Relaxed structures from a DFT study of Au on Si's site at the 30° Shockley partial in Si (Fd-3m)

They can include metastable forms and reference structures, such as a clean host or a free molecule. Learned potentials proposed many of the starting structures, and made any amorphous part.

The defect in the dipole's cell (AuSi575, charge -1), relaxed in r2SCAN:
576
Lattice="20.5541 -18.8822 0.9265 19.5229 18.8822 -0.7957 0 0 15.3992" pbc="T T T"
Si 11.994 9.034 -0.318
Si 25.379 8.995 -0.172
Si 14.233 9.819 -0.2
Si 27.587 9.794 -0.242
Si 14.255 12.189 -0.178
Si 16.548 3.534 -0.083
Si 23.22 3.521 -0.065
Si 16.503 5.891 -0.149
Si 23.194 5.873 -0.114
Si 25.418 6.642 -0.146
Si 18.731 6.667 -0.119
Si 18.711 9.025 -0.135
Si 20.937 9.802 -0.129
Si 20.942 12.159 -0.102
Si 23.163 12.941 -0.127
Si 16.499 12.96 -0.114
Si 23.194 15.299 -0.063
Si 21.012 2.739 -0.047
Si 16.552 15.32 -0.04
Si 18.797 16.108 -0.015
Si 12.376 -0.411 0.141
Si 18.908 -0.398 0.081
Si 14.548 0.391 0.068
Si 21.111 0.385 0.061
Si 12.42 -2.779 0.266
Si 25.757 -2.744 0.255
Si 28.089 -6.658 0.403
Si 10.29 -6.038 0.437
Si 10.283 -3.73 0.437
Si 30.326 -3.438 0.444
Si 30.323 -5.829 0.503
Si 8.056 -6.75 0.567
Si 5.878 -2.779 0.675
Si 32.589 -2.689 0.826
Si 5.95 -0.397 0.851
Si 3.785 0.406 0.941
Si 39.54 -0.405 1.068
Si 37.347 0.402 1.121
Si 4.063 2.761 1.162
Si 6.331 3.529 1.243
Si 32.783 -0.337 1.289
Si 6.379 5.894 1.319
Si 33.111 3.618 1.375
Si 30.901 2.937 1.492
Si 33.164 5.954 1.463
Si 8.628 6.65 1.518
Si 10.877 9.848 1.579
Si 9.184 -0.627 1.719
Si 10.948 2.694 1.681
Si 13.138 5.883 1.681
Si 28.776 6.632 1.663
Si 15.358 9.035 1.737
Si 28.715 8.994 1.652
Si 13.172 3.518 1.763
Si 26.571 3.488 1.829
Si 26.555 5.846 1.767
Si 19.851 5.879 1.814
Si 15.369 6.672 1.76
Si 22.073 6.656 1.807
Si 22.047 9.009 1.792
Si 17.592 9.812 1.785
Si 24.266 9.785 1.757
Si 24.26 12.136 1.779
Si 17.606 12.173 1.813
Si 19.838 12.952 1.831
Si 24.467 0.381 1.943
Si 17.679 2.746 1.865
Si 24.352 2.738 1.854
Si 19.897 3.524 1.872
Si 19.884 15.31 1.902
Si 22.112 16.103 1.885
Si 15.594 -0.399 2.042
Si 22.265 -0.405 1.975
Si 28.825 -0.357 1.954
Si 11.243 0.367 2.038
Si 17.799 0.393 2.005
Si 17.949 -16.11 2.092
Si 20.181 -15.321 2.077
Si 20.242 -12.963 2.147
Si 20.175 -3.536 2.112
Si 15.724 -2.752 2.128
Si 22.391 -2.758 2.119
Si 22.472 -12.18 2.165
Si 15.842 -12.148 2.19
Si 15.833 -9.8 2.224
Si 22.489 -9.821 2.195
Si 18.046 -9.022 2.188
Si 24.722 -9.04 2.243
Si 18.019 -6.67 2.178
Si 24.71 -6.678 2.222
Si 13.572 -5.906 2.242
Si 20.234 -5.891 2.169
Si 13.526 -3.553 2.192
Si 26.904 -3.521 2.222
Si 30.851 0.728 2.237
Si 11.397 -9.072 2.35
Si 26.942 -5.885 2.299
Si 9.169 -2.887 2.329
Si 29.131 -2.686 2.298
Si 29.203 -9.848 2.402
Si 11.377 -6.733 2.37
Si 31.448 -6.651 2.463
Si 6.949 -5.968 2.505
Si 6.962 -3.627 2.549
Si 33.693 -5.884 2.662
Si 33.729 -3.513 2.737
Si 7.254 0.363 2.699
Si 36.002 -2.761 2.817
Si 2.712 -0.409 2.859
Si 0.522 0.398 2.91
Si 36.262 -0.404 3.039
Si 34.096 0.408 3.13
Si 7.477 2.705 3.151
Si 34.145 2.788 3.292
Si 32.119 6.782 3.415
Si 9.746 3.434 3.536
Au 29.72 3.637 3.454
Si 9.755 5.827 3.477
Si 11.994 9.035 3.532
Si 29.974 5.976 3.579
Si 11.99 6.653 3.578
Si 14.231 9.823 3.649
Si 27.6 9.786 3.587
Si 14.316 2.738 3.729
Si 16.498 5.886 3.701
Si 23.201 5.872 3.727
Si 25.421 6.649 3.677
Si 18.727 6.665 3.729
Si 18.71 9.023 3.712
Si 25.384 9.001 3.668
Si 20.937 9.803 3.717
Si 14.25 12.195 3.671
Si 20.948 12.161 3.744
Si 23.172 12.943 3.718
Si 16.494 12.962 3.74
Si 27.607 0.301 3.844
Si 27.598 2.612 3.755
Si 21.03 2.742 3.805
Si 16.542 3.528 3.768
Si 23.241 3.517 3.782
Si 16.541 15.323 3.815
Si 23.215 15.302 3.78
Si 18.783 16.109 3.839
Si 25.456 -0.474 3.919
Si 18.956 -0.391 3.921
Si 14.436 0.387 3.95
Si 21.159 0.389 3.901
Si 21.271 -16.115 3.993
Si 16.846 -15.312 4.037
Si 23.515 -15.323 4.019
Si 19.059 -2.743 4.028
Si 12.224 -0.43 4.047
Si 16.917 -12.956 4.106
Si 23.578 -12.964 4.094
Si 19.136 -12.177 4.081
Si 19.143 -9.822 4.112
Si 21.365 -9.045 4.117
Si 21.34 -6.692 4.103
Si 16.915 -5.877 4.105
Si 23.561 -5.923 4.132
Si 23.5 -3.576 4.067
Si 16.854 -3.529 4.053
Si 12.414 -2.776 4.123
Si 25.711 -2.798 4.111
Si 25.82 -12.187 4.16
Si 12.549 -9.788 4.244
Si 25.846 -9.82 4.183
Si 14.745 -8.997 4.162
Si 14.71 -6.657 4.155
Si 28.085 -9.036 4.299
Si 28.092 -6.656 4.252
Si 10.248 -5.922 4.293
Si 30.328 -5.831 4.349
Si 10.225 -3.56 4.3
Si 30.338 -3.442 4.285
Si 8.054 -6.746 4.408
Si 5.919 -2.798 4.514
Si 6.13 -0.434 4.637
Si 32.608 -2.694 4.656
Si 3.922 0.388 4.744
Si 30.875 0.736 4.729
Si 39.484 -0.404 4.954
Si 32.92 -0.345 5.021
Si 37.29 0.402 5.017
Si 4.082 2.753 5
Si 6.345 3.519 5.076
Si 33.075 3.649 5.243
Si 6.388 5.888 5.159
Si 33.168 5.977 5.331
Si 8.633 6.649 5.363
Si 10.876 9.849 5.429
Si 10.921 2.681 5.545
Si 30.857 2.972 5.451
Si 13.129 5.872 5.534
Si 28.758 6.677 5.479
Si 28.704 9.024 5.503
Si 13.157 3.503 5.616
Si 26.53 3.494 5.636
Si 26.547 5.854 5.581
Si 15.363 6.665 5.609
Si 22.074 6.656 5.647
Si 15.357 9.03 5.584
Si 22.046 9.009 5.637
Si 17.592 9.807 5.633
Si 24.265 9.784 5.599
Si 24.255 12.134 5.63
Si 28.963 -0.34 5.684
Si 17.682 2.747 5.71
Si 24.328 2.734 5.73
Si 19.899 3.526 5.717
Si 19.852 5.88 5.659
Si 17.611 12.168 5.658
Si 19.842 12.951 5.676
Si 19.892 15.309 5.742
Si 22.122 16.103 5.724
Si 15.629 -0.399 5.848
Si 17.825 0.394 5.826
Si 24.427 0.379 5.84
Si 17.938 -16.109 5.942
Si 20.172 -15.318 5.929
Si 22.235 -0.408 5.863
Si 20.238 -12.961 6
Si 22.468 -12.176 6.019
Si 22.489 -9.816 6.047
Si 18.047 -9.021 6.045
Si 18.016 -6.669 6.034
Si 20.231 -5.892 6.023
Si 13.533 -3.555 6.042
Si 20.171 -3.538 5.968
Si 15.73 -2.752 5.971
Si 22.385 -2.761 5.974
Si 11.087 0.348 5.987
Si 15.849 -12.143 6.054
Si 15.834 -9.796 6.081
Si 24.723 -9.035 6.096
Si 24.715 -6.672 6.073
Si 13.578 -5.907 6.085
Si 26.951 -5.878 6.15
Si 26.916 -3.51 6.068
Si 29.154 -2.671 6.133
Si 11.396 -9.071 6.173
Si 11.381 -6.734 6.174
Si 29.204 -9.85 6.25
Si 31.445 -6.649 6.315
Si 9.143 -2.877 6.306
Si 6.942 -5.97 6.353
Si 6.944 -3.631 6.424
Si 33.688 -5.881 6.514
Si 33.722 -3.508 6.593
Si 35.988 -2.753 6.675
Si 2.774 -0.408 6.655
Si 0.581 0.397 6.718
Si 7.089 0.392 6.651
Si 36.135 -0.387 6.925
Si 9.139 -0.624 6.96
Si 33.924 0.441 7.028
Si 7.448 2.722 7.02
Si 34.134 2.803 7.142
Si 9.748 5.832 7.33
Si 32.035 6.721 7.275
Si 9.732 3.443 7.392
Si 29.827 3.557 7.44
Si 29.832 5.914 7.409
Si 11.987 6.654 7.428
Si 11.995 9.034 7.38
Si 27.578 9.812 7.428
Si 16.503 5.892 7.549
Si 25.412 6.646 7.506
Si 25.375 8.999 7.512
Si 14.234 9.819 7.495
Si 14.256 12.189 7.514
Si 27.834 0.416 7.636
Si 14.329 2.739 7.575
Si 27.64 2.76 7.573
Si 16.548 3.535 7.616
Si 23.209 3.52 7.637
Si 23.19 5.874 7.572
Si 18.731 6.668 7.577
Si 18.711 9.025 7.562
Si 20.937 9.802 7.566
Si 20.942 12.16 7.594
Si 23.163 12.941 7.568
Si 16.501 12.958 7.583
Si 23.194 15.299 7.634
Si 25.624 -0.399 7.737
Si 21.005 2.738 7.662
Si 16.555 15.318 7.655
Si 18.8 16.107 7.682
Si 21.285 -16.116 7.831
Si 12.377 -0.411 7.841
Si 18.907 -0.398 7.785
Si 14.548 0.391 7.768
Si 21.109 0.384 7.766
Si 16.849 -15.313 7.888
Si 23.527 -15.326 7.858
Si 23.585 -12.966 7.937
Si 19.141 -12.173 7.937
Si 16.838 -3.537 7.906
Si 23.53 -3.538 7.915
Si 19.044 -2.751 7.881
Si 16.922 -12.956 7.964
Si 25.827 -12.195 8.005
Si 19.151 -9.816 7.965
Si 25.848 -9.826 8.03
Si 14.711 -9.03 8.015
Si 21.374 -9.033 7.97
Si 14.683 -6.681 8.01
Si 21.356 -6.676 7.954
Si 16.893 -5.89 7.958
Si 23.582 -5.895 7.982
Si 12.42 -2.778 7.966
Si 25.754 -2.747 7.955
Si 12.497 -9.816 8.097
Si 28.086 -9.04 8.149
Si 28.089 -6.659 8.104
Si 10.289 -6.036 8.135
Si 10.283 -3.729 8.137
Si 30.325 -3.436 8.141
Si 30.323 -5.829 8.202
Si 8.052 -6.737 8.254
Si 5.878 -2.779 8.37
Si 32.597 -2.706 8.525
Si 5.95 -0.397 8.548
Si 3.786 0.405 8.64
Si 39.544 -0.406 8.763
Si 37.352 0.401 8.812
Si 4.065 2.76 8.858
Si 6.333 3.528 8.941
Si 32.817 -0.364 8.973
Si 6.381 5.893 9.017
Si 33.111 3.614 9.122
Si 33.139 5.952 9.178
Si 8.629 6.649 9.217
Si 28.701 6.729 9.319
Si 28.687 9.062 9.337
Si 10.878 9.845 9.278
Si 9.183 -0.626 9.416
Si 10.948 2.695 9.38
Si 30.906 2.873 9.366
Si 13.139 5.883 9.38
Si 26.51 5.892 9.442
Si 15.359 9.037 9.435
Si 24.264 9.786 9.448
Si 13.171 3.519 9.462
Si 26.538 3.538 9.501
Si 19.85 5.881 9.511
Si 15.37 6.673 9.459
Si 22.072 6.659 9.498
Si 22.044 9.012 9.488
Si 17.594 9.812 9.484
Si 24.258 12.137 9.474
Si 17.607 12.172 9.512
Si 19.84 12.951 9.529
Si 28.822 -0.379 9.64
Si 24.472 0.389 9.645
Si 17.672 2.746 9.567
Si 24.339 2.743 9.56
Si 19.887 3.526 9.574
Si 19.886 15.309 9.6
Si 22.114 16.1 9.584
Si 15.592 -0.398 9.743
Si 22.268 -0.401 9.681
Si 11.242 0.368 9.736
Si 17.796 0.393 9.706
Si 17.961 -16.113 9.782
Si 20.189 -15.321 9.771
Si 20.248 -12.963 9.849
Si 20.177 -3.535 9.814
Si 15.722 -2.752 9.829
Si 22.393 -2.754 9.82
Si 15.828 -12.156 9.902
Si 22.476 -12.18 9.866
Si 15.826 -9.807 9.928
Si 22.491 -9.82 9.896
Si 18.041 -9.025 9.891
Si 24.723 -9.04 9.944
Si 18.017 -6.672 9.879
Si 24.711 -6.678 9.923
Si 13.57 -5.904 9.943
Si 20.234 -5.89 9.87
Si 13.525 -3.551 9.893
Si 26.901 -3.526 9.92
Si 11.389 -9.063 10.05
Si 26.941 -5.889 10.001
Si 9.168 -2.886 10.028
Si 29.125 -2.702 10.001
Si 30.884 0.61 9.956
Si 29.204 -9.85 10.102
Si 11.375 -6.726 10.072
Si 31.451 -6.653 10.161
Si 6.945 -5.963 10.198
Si 6.96 -3.624 10.246
Si 33.699 -5.897 10.359
Si 33.742 -3.532 10.434
Si 7.253 0.361 10.398
Si 36.011 -2.769 10.515
Si 2.714 -0.411 10.558
Si 0.523 0.396 10.609
Si 36.286 -0.413 10.734
Si 34.122 0.389 10.824
Si 7.475 2.703 10.851
Si 34.206 2.771 10.991
Si 32.032 6.719 11.121
Si 9.746 3.433 11.236
Si 29.785 3.725 11.219
Si 9.755 5.825 11.177
Si 29.791 6.032 11.247
Si 11.995 9.034 11.232
Si 11.99 6.652 11.278
Si 14.233 9.82 11.35
Si 27.582 9.813 11.29
Si 14.312 2.739 11.429
Si 27.65 2.769 11.422
Si 16.499 5.889 11.401
Si 23.187 5.88 11.427
Si 18.729 6.666 11.43
Si 25.4 6.667 11.378
Si 18.711 9.024 11.413
Si 25.372 9.017 11.369
Si 20.938 9.803 11.418
Si 14.252 12.19 11.374
Si 20.948 12.161 11.444
Si 23.173 12.939 11.419
Si 16.496 12.958 11.44
Si 27.697 0.401 11.543
Si 21.02 2.742 11.505
Si 16.536 3.53 11.469
Si 23.228 3.525 11.482
Si 16.544 15.318 11.518
Si 23.216 15.3 11.481
Si 18.787 16.106 11.54
Si 18.952 -0.395 11.621
Si 25.523 -0.397 11.617
Si 14.433 0.388 11.649
Si 21.156 0.389 11.602
Si 21.281 -16.118 11.686
Si 16.89 -15.312 11.733
Si 23.522 -15.325 11.716
Si 19.054 -2.749 11.728
Si 12.222 -0.428 11.747
Si 16.925 -12.956 11.806
Si 23.583 -12.965 11.793
Si 19.144 -12.171 11.781
Si 19.15 -9.815 11.812
Si 21.373 -9.033 11.817
Si 21.352 -6.676 11.803
Si 16.903 -5.891 11.805
Si 23.577 -5.897 11.832
Si 16.847 -3.538 11.753
Si 23.525 -3.541 11.767
Si 12.412 -2.774 11.823
Si 25.744 -2.745 11.808
Si 25.823 -12.188 11.86
Si 12.511 -9.832 11.944
Si 25.848 -9.82 11.882
Si 14.716 -9.028 11.863
Si 14.694 -6.679 11.855
Si 28.087 -9.038 11.999
Si 28.094 -6.658 11.952
Si 10.244 -5.915 11.994
Si 30.332 -5.836 12.049
Si 10.223 -3.555 12.001
Si 30.344 -3.448 11.987
Si 8.045 -6.726 12.11
Si 5.919 -2.802 12.217
Si 6.129 -0.437 12.338
Si 32.628 -2.725 12.356
Si 3.921 0.386 12.445
Si 30.932 0.607 12.404
Si 32.986 -0.394 12.726
Si 39.488 -0.408 12.655
Si 37.296 0.399 12.719
Si 4.082 2.751 12.7
Si 6.345 3.517 12.776
Si 33.139 3.613 12.932
Si 6.388 5.886 12.859
Si 30.936 2.865 13.009
Si 33.147 5.95 13.017
Si 8.633 6.647 13.063
Si 10.877 9.847 13.129
Si 10.92 2.681 13.246
Si 13.129 5.873 13.234
Si 28.704 6.725 13.213
Si 28.69 9.057 13.207
Si 13.155 3.504 13.318
Si 26.509 5.891 13.301
Si 15.364 6.666 13.31
Si 15.357 9.03 13.286
Si 22.045 9.011 13.341
Si 17.593 9.807 13.334
Si 24.265 9.783 13.312
Si 24.255 12.133 13.336
Si 28.988 -0.355 13.396
Si 17.678 2.748 13.409
Si 24.339 2.744 13.415
Si 19.893 3.527 13.417
Si 26.539 3.537 13.352
Si 19.853 5.882 13.363
Si 22.076 6.658 13.357
Si 17.611 12.167 13.361
Si 19.843 12.95 13.378
Si 19.892 15.308 13.445
Si 22.122 16.102 13.425
Si 15.627 -0.399 13.546
Si 17.822 0.394 13.524
Si 24.441 0.391 13.538
Si 17.97 -16.115 13.638
Si 20.194 -15.319 13.624
Si 22.245 -0.402 13.558
Si 20.245 -12.961 13.697
Si 15.833 -12.154 13.743
Si 22.473 -12.174 13.716
Si 22.493 -9.814 13.745
Si 18.042 -9.024 13.741
Si 18.015 -6.672 13.732
Si 20.232 -5.89 13.722
Si 13.532 -3.556 13.74
Si 20.175 -3.536 13.666
Si 15.728 -2.753 13.669
Si 22.39 -2.754 13.673
Si 11.085 0.349 13.688
Si 15.827 -9.805 13.777
Si 24.725 -9.033 13.794
Si 24.718 -6.67 13.771
Si 13.575 -5.908 13.784
Si 26.951 -5.877 13.847
Si 26.917 -3.509 13.766
Si 29.153 -2.687 13.834
Si 11.391 -9.068 13.874
Si 11.38 -6.732 13.872
Si 29.205 -9.852 13.95
Si 31.446 -6.652 14.017
Si 9.142 -2.876 14.007
Si 6.941 -5.972 14.066
Si 6.944 -3.633 14.131
Si 33.69 -5.888 14.219
Si 33.724 -3.518 14.305
Si 35.989 -2.757 14.376
Si 2.773 -0.409 14.357
Si 0.58 0.396 14.422
Si 7.088 0.391 14.352
Si 36.141 -0.392 14.632
Si 9.139 -0.624 14.662
Si 33.934 0.433 14.748
Si 7.446 2.722 14.721
Si 34.184 2.794 14.837
Si 29.845 3.532 14.972
Si 9.748 5.832 15.031
Si 32.037 6.712 14.965
Si 9.73 3.443 15.093
Si 29.841 5.887 15.076
Si 11.986 6.654 15.129
Si 27.848 0.418 15.336
Si 14.329 2.739 15.275
Si 27.663 2.76 15.265
Si 25.635 -0.395 15.436
Si 21.285 -16.117 15.537
Si 16.88 -15.314 15.575
Si 23.527 -15.327 15.56
Si 23.584 -12.967 15.637
Si 19.143 -12.172 15.629
Si 16.838 -3.537 15.603
Si 23.532 -3.536 15.614
Si 19.045 -2.751 15.578
Si 16.925 -12.956 15.651
Si 25.826 -12.195 15.704
Si 19.153 -9.814 15.66
Si 25.848 -9.825 15.729
Si 14.71 -9.032 15.711
Si 21.376 -9.031 15.666
Si 14.683 -6.683 15.707
Si 21.358 -6.674 15.651
Si 16.893 -5.891 15.655
Si 23.583 -5.893 15.68
Si 12.499 -9.824 15.792
Si 28.086 -9.039 15.847
